Relaxed crystal structures

Sc2O2IBr (C2/m), relaxed in HSE06+D3:
{"group": "C2/m", "cell": {"a": 18.132, "b": 3.787, "c": 7.034, "beta": 92.98}, "sites": [["Sc", "4i", 0.1951, 0, 0.117], ["Sc", "4i", 0.1973, 0, 0.6185], ["O", "4i", 0.2559, 0, 0.3718], ["O", "4i", 0.2575, 0, 0.8803], ["I", "4i", 0.4079, 0, 0.6455], ["Br", "4i", 0.0855, 0, 0.8494]]}

ScOBr (Pmmn), relaxed in HSE06+D3:
{"group": "Pmmn", "origin": 2, "cell": {"a": 3.91, "b": 3.523, "c": 8.537}, "sites": [["Sc", "2b", 0.25, 0.75, 0.1079], ["O", "2a", 0.25, 0.25, 0.9679], ["Br", "2a", 0.25, 0.25, 0.338]]}

ScOI (P4/nmm), relaxed in r2SCAN+rVV10:
{"group": "P4/nmm", "origin": 2, "cell": {"a": 3.714, "c": 9.056}, "sites": [["Sc", "2c", 0.25, 0.25, 0.1078], ["O", "2a", 0.75, 0.25, 0], ["I", "2c", 0.25, 0.25, 0.6843]]}

Sc5Sn4O8F7 (C2/m), relaxed in r2SCAN+rVV10:
{"group": "C2/m", "cell": {"a": 27.333, "b": 3.933, "c": 7.355, "beta": 98.15}, "sites": [["Sc", "2a", 0, 0, 0], ["Sc", "4i", 0.1267, 0, 0.3377], ["Sc", "4i", 0.125, 0, 0.7898], ["Sn", "4i", 0.6951, 0, 0.0977], ["Sn", "4i", 0.7072, 0, 0.61], ["O", "4i", 0.1744, 0, 0.5921], ["O", "4i", 0.1554, 0, 0.0783], ["O", "4i", 0.655, 0, 0.3422], ["O", "4i", 0.6528, 0, 0.8146], ["F", "2b", 0, 0.5, 0], ["F", "4i", 0.0576, 0, 0.2012], ["F", "4i", 0.0554, 0, 0.8485], ["F", "4i", 0.0825, 0, 0.5387]]}

Sc5Sn4O8F7 (P1), relaxed in r2SCAN+rVV10:
{"group": "P1", "cell": {"a": 12.564, "b": 5.276, "c": 5.309, "alpha": 88.69, "beta": 87.43, "gamma": 86.91}, "sites": [["Sc", "1a", 0, 0, 0], ["Sc", "1a", 0.225, 0.0755, 0.2836], ["Sc", "1a", 0.2215, 0.5154, 0.7547], ["Sc", "1a", 0.761, 0.9754, 0.7379], ["Sc", "1a", 0.765, 0.4858, 0.2092], ["Sn", "1a", 0.393, 1.0018, 0.77], ["Sn", "1a", 0.3917, 0.546, 0.2482], ["Sn", "1a", 0.597, 0.0041, 0.2505], ["Sn", "1a", 0.5946, 0.4935, 0.7294], ["O", "1a", 0.2948, 0.7847, 0.5152], ["O", "1a", 0.286, 0.7899, 0.0145], ["O", "1a", 0.3256, 0.2762, 0.5201], ["O", "1a", 0.3137, 0.2904, 0.0189], ["O", "1a", 0.6993, 0.2379, 0.4805], ["O", "1a", 0.6924, 0.2375, 0.981], ["O", "1a", 0.7028, 0.7352, 0.4811], ["O", "1a", 0.6728, 0.7347, 0.9798], ["F", "1a", 0.134, 0.36, 0.4659], ["F", "1a", 0.1193, 0.2342, 0.9558], ["F", "1a", 0.0807, 0.7318, 0.8095], ["F", "1a", 0.0796, 0.8979, 0.3002], ["F", "1a", 0.8691, 0.7744, 0.0521], ["F", "1a", 0.9034, 0.2754, 0.1704], ["F", "1a", 0.9104, 0.0865, 0.6898]]}

ScOF (P21/c), relaxed in HSE06+D3:
{"group": "P2_1/c", "cell": {"a": 5.131, "b": 5.112, "c": 5.199, "beta": 99.72}, "sites": [["Sc", "4e", 0.3083, 0.0272, 0.2127], ["O", "4e", 0.456, 0.7539, 0.488], ["F", "4e", 0.0574, 0.3274, 0.3394]]}

Sc8Sn4O11F10 (P1), relaxed in r2SCAN+rVV10:
{"group": "P1", "cell": {"a": 15.152, "b": 5.264, "c": 5.202, "alpha": 88.14, "beta": 90.31, "gamma": 86.74}, "sites": [["Sc", "1a", 0.0722, 0.728, 0.727], ["Sc", "1a", 0.0685, 0.2467, 0.2899], ["Sc", "1a", 0.2768, 0.3771, 0.7894], ["Sc", "1a", 0.276, 0.8763, 0.2439], ["Sc", "1a", 0.921, 0.3101, 0.7231], ["Sc", "1a", 0.9276, 0.7528, 0.2239], ["Sc", "1a", 0.7305, 0.274, 0.3025], ["Sc", "1a", 0.7283, 0.8191, 0.7536], ["Sn", "1a", 0.4182, 0.8496, 0.7508], ["Sn", "1a", 0.4185, 0.3436, 0.2898], ["Sn", "1a", 0.59, 0.3323, 0.7935], ["Sn", "1a", 0.5887, 0.8045, 0.2562], ["O", "1a", 0.9897, 0.0283, 0.5345], ["O", "1a", 0.0094, 0.4744, -0.0116], ["O", "1a", 0.0003, 0.5343, 0.4839], ["O", "1a", 0.3262, 0.1182, 0.5152], ["O", "1a", 0.3321, 0.618, 0.5193], ["O", "1a", 0.3521, 0.1035, 0.0128], ["O", "1a", 0.3519, 0.6034, 0.0243], ["O", "1a", 0.6794, 0.5511, 0.0273], ["O", "1a", 0.6658, 0.5595, 0.5256], ["O", "1a", 0.6701, 0.051, 0.0282], ["O", "1a", 0.6439, 0.0616, 0.5229], ["F", "1a", 0.0433, 0.9395, 0.0523], ["F", "1a", 0.8928, 0.0989, 0.047], ["F", "1a", 0.1553, 0.9001, 0.4494], ["F", "1a", 0.1559, 0.3971, 0.578], ["F", "1a", 0.1879, 0.2164, 0.0834], ["F", "1a", 0.1912, 0.7069, 0.9384], ["F", "1a", 0.8538, 0.6634, 0.8628], ["F", "1a", 0.8516, 0.4417, 0.3478], ["F", "1a", 0.805, 0.888, 0.3787], ["F", "1a", 0.7909, 0.2029, 0.7015]]}

Sc16Sn4O19F18 (P1), relaxed in HSE06+D3:
{"group": "P1", "cell": {"a": 25.23, "b": 5.219, "c": 5.146, "alpha": 89.11, "beta": 90.3, "gamma": 84.22}, "sites": [["Sc", "1a", 0.0433, 0.718, 0.726], ["Sc", "1a", 0.0405, 0.2382, 0.2895], ["Sc", "1a", 0.1665, 0.3406, 0.7942], ["Sc", "1a", 0.1659, 0.8413, 0.241], ["Sc", "1a", 0.2429, 0.793, 0.7432], ["Sc", "1a", 0.2432, 0.2925, 0.2971], ["Sc", "1a", 0.3671, 0.405, 0.7981], ["Sc", "1a", 0.367, 0.9056, 0.2453], ["Sc", "1a", 0.4437, 0.8574, 0.7488], ["Sc", "1a", 0.4439, 0.3571, 0.3008], ["Sc", "1a", 0.5679, 0.4729, 0.7998], ["Sc", "1a", 0.5678, 0.9721, 0.2542], ["Sc", "1a", 0.9518, 0.321, 0.7251], ["Sc", "1a", 0.9557, 0.7641, 0.2296], ["Sc", "1a", 0.8357, 0.3152, 0.3117], ["Sc", "1a", 0.8349, 0.8581, 0.7643], ["Sn", "1a", 0.6532, 0.9266, 0.7607], ["Sn", "1a", 0.6533, 0.4219, 0.2998], ["Sn", "1a", 0.7512, 0.3902, 0.8033], ["Sn", "1a", 0.7505, 0.8631, 0.2657], ["O", "1a", 0.9934, 0.0271, 0.532], ["O", "1a", 0.0054, 0.476, 0.989], ["O", "1a", -0.0008, 0.5319, 0.4855], ["O", "1a", 0.1954, 0.0765, 0.5218], ["O", "1a", 0.1961, 0.5766, 0.5141], ["O", "1a", 0.213, 0.0578, 0.0153], ["O", "1a", 0.2131, 0.5576, 0.0229], ["O", "1a", 0.3962, 0.1406, 0.5268], ["O", "1a", 0.3969, 0.6405, 0.5192], ["O", "1a", 0.4142, 0.122, 0.0196], ["O", "1a", 0.4134, 0.6221, 0.0276], ["O", "1a", 0.5985, 0.2069, 0.5269], ["O", "1a", 0.6009, 0.706, 0.5296], ["O", "1a", 0.6135, 0.1901, 0.0232], ["O", "1a", 0.6136, 0.69, 0.0342], ["O", "1a", 0.8057, 0.5984, 0.0369], ["O", "1a", 0.7966, 0.6075, 0.5355], ["O", "1a", 0.7992, 0.0998, 0.0373], ["O", "1a", 0.785, 0.1111, 0.5332], ["F", "1a", 0.0273, 0.935, 0.0504], ["F", "1a", 0.9376, 0.1113, 0.048], ["F", "1a", 0.0934, 0.8805, 0.4503], ["F", "1a", 0.0931, 0.3762, 0.5816], ["F", "1a", 0.1137, 0.1953, 0.0861], ["F", "1a", 0.1158, 0.684, 0.9405], ["F", "1a", 0.2931, 0.9335, 0.4412], ["F", "1a", 0.2933, 0.433, 0.6], ["F", "1a", 0.3163, 0.2648, 0.0998], ["F", "1a", 0.316, 0.7662, 0.9419], ["F", "1a", 0.4943, -0.0007, 0.45], ["F", "1a", 0.4945, 0.5003, 0.6002], ["F", "1a", 0.5165, 0.3278, 0.1023], ["F", "1a", 0.5166, 0.8277, 0.9487], ["F", "1a", 0.9109, 0.6839, 0.8668], ["F", "1a", 0.9092, 0.4629, 0.3531], ["F", "1a", 0.882, 0.9203, 0.3778], ["F", "1a", 0.8734, 0.2334, 0.7139]]}

Sc2O2ICl (Pmmn), relaxed in HSE06+D3:
{"group": "Pmmn", "origin": 2, "cell": {"a": 3.919, "b": 3.562, "c": 17.13}, "sites": [["Sc", "2b", 0.25, 0.75, 0.2818], ["Sc", "2b", 0.25, 0.75, 0.8246], ["O", "2a", 0.25, 0.25, 0.2131], ["O", "2a", 0.25, 0.25, 0.755], ["I", "2a", 0.25, 0.25, 0.4103], ["Cl", "2a", 0.25, 0.25, 0.9282]]}

ScOI (R-3m), relaxed in r2SCAN+rVV10:
{"group": "R-3m", "cell": {"a": 3.703, "c": 30.842}, "sites": [["Sc", "6c", 0, 0, 0.1255], ["O", "6c", 0, 0, 0.1925], ["I", "6c", 0, 0, 0.3914]]}

Sc16Sn4O19F18 (P1), no spin, relaxed in HSE06+D3:
{"group": "P1", "cell": {"a": 25.231, "b": 5.158, "c": 5.218, "alpha": 90.72, "beta": 89.85, "gamma": 95.26}, "sites": [["Sc", "1a", 0.0462, 0.755, 0.703], ["Sc", "1a", 0.0414, 0.2653, 0.2572], ["Sc", "1a", 0.1624, 0.4057, 0.7631], ["Sc", "1a", 0.1629, 0.8504, 0.2281], ["Sc", "1a", 0.2387, 0.3853, 0.257], ["Sc", "1a", 0.2378, 0.9356, 0.7434], ["Sc", "1a", 0.3626, 0.49, 0.5745], ["Sc", "1a", 0.3624, 0.9467, 0.0756], ["Sc", "1a", 0.9565, 0.2683, 0.7273], ["Sc", "1a", 0.955, 0.7058, 0.2445], ["Sc", "1a", 0.8309, 0.1502, 0.4244], ["Sc", "1a", 0.8314, 0.7043, 0.924], ["Sc", "1a", 0.7547, 0.169, 0.9143], ["Sc", "1a", 0.7547, 0.6174, 0.4136], ["Sc", "1a", 0.6306, 0.0674, 0.5892], ["Sc", "1a", 0.6306, 0.6102, 0.0889], ["Sn", "1a", 0.448, 0.4932, 0.081], ["Sn", "1a", 0.448, 0.0199, 0.583], ["Sn", "1a", 0.5452, 0.0635, 0.0827], ["Sn", "1a", 0.5451, 0.5369, 0.5813], ["O", "1a", 0.9922, 0.9943, 0.5125], ["O", "1a", 0.0062, 0.5342, 0.9835], ["O", "1a", 0.9988, 0.5043, 0.4757], ["O", "1a", 0.1913, 0.137, 0.4935], ["O", "1a", 0.1945, 0.1451, -0.0042], ["O", "1a", 0.2035, 0.6454, 0.496], ["O", "1a", 0.2129, 0.6467, 0.9981], ["O", "1a", 0.3962, 0.2307, 0.8253], ["O", "1a", 0.3974, 0.2361, 0.3254], ["O", "1a", 0.4071, 0.7309, 0.8354], ["O", "1a", 0.4069, 0.7448, 0.3356], ["O", "1a", 0.8019, 0.4104, 0.1729], ["O", "1a", 0.8014, 0.4184, 0.674], ["O", "1a", 0.7843, 0.9105, 0.1633], ["O", "1a", 0.785, 0.9029, 0.6642], ["O", "1a", 0.5974, 0.3264, 0.3391], ["O", "1a", 0.5963, 0.3207, 0.8393], ["O", "1a", 0.5862, 0.8257, 0.3283], ["O", "1a", 0.5868, 0.8118, 0.8282], ["F", "1a", 0.0572, 0.0753, 0.9284], ["F", "1a", 0.0873, 0.9146, 0.3632], ["F", "1a", 0.0882, 0.3972, 0.5863], ["F", "1a", 0.1153, 0.4462, 0.1399], ["F", "1a", 0.1245, 0.781, 0.8224], ["F", "1a", 0.2912, 0.1134, 0.0874], ["F", "1a", 0.2896, 0.261, 0.5853], ["F", "1a", 0.3112, 0.7757, 0.7379], ["F", "1a", 0.3113, 0.6181, 0.2477], ["F", "1a", 0.9656, 0.0552, 0.052], ["F", "1a", 0.9062, 0.5453, 0.9165], ["F", "1a", 0.9041, 0.3842, 0.4173], ["F", "1a", 0.8804, 0.8588, 0.2701], ["F", "1a", 0.8831, 0.0321, 0.7518], ["F", "1a", 0.7037, 0.4455, 0.0806], ["F", "1a", 0.7036, 0.2968, 0.5804], ["F", "1a", 0.6823, 0.7834, 0.4214], ["F", "1a", 0.6823, 0.9402, 0.9217]]}

Pb4Sc16O19F18 (C2), relaxed in HSE06+D3:
{"group": "C2", "cell": {"a": 51.687, "b": 5.24, "c": 5.164, "beta": 95.4}, "sites": [["Sc", "4c", 0.0225, 0.728, 0.746], ["Sc", "4c", 0.0213, 0.2505, 0.2974], ["Sc", "4c", 0.0825, 0.4073, 0.8706], ["Sc", "4c", 0.0826, 0.9052, 0.317], ["Sc", "4c", 0.1197, 0.8946, 0.8511], ["Sc", "4c", 0.1196, 0.3937, 0.4038], ["Sc", "4c", 0.18, 0.5699, 0.9588], ["Sc", "4c", 0.18, 0.0701, 0.4091], ["Pb", "4c", 0.2234, 0.0631, 0.9469], ["Pb", "4c", 0.2234, 0.5632, 0.503], ["O", "2a", 0, 0.5242, 0], ["O", "2b", 0, 0.9973, 0.5], ["O", "2b", 0, 0.4977, 0.5], ["O", "4c", 0.0968, 0.1545, 0.611], ["O", "4c", 0.0968, 0.6552, 0.6017], ["O", "4c", 0.105, 0.1438, 0.1092], ["O", "4c", 0.1056, 0.6447, 0.1182], ["O", "4c", 0.1947, 0.3175, 0.6991], ["O", "4c", 0.1947, 0.8176, 0.6967], ["O", "4c", 0.203, 0.3112, 0.2022], ["O", "4c", 0.203, 0.8111, 0.2092], ["F", "4c", 0.022, 0.0472, 0.9648], ["F", "4c", 0.0464, 0.8965, 0.4602], ["F", "4c", 0.0459, 0.4013, 0.6401], ["F", "4c", 0.0591, 0.283, 0.1774], ["F", "4c", 0.0584, 0.7385, 0.9787], ["F", "4c", 0.1443, 0.06, 0.573], ["F", "4c", 0.1444, 0.5599, 0.7268], ["F", "4c", 0.1553, 0.3968, 0.2369], ["F", "4c", 0.1554, 0.8981, 0.0839]]}
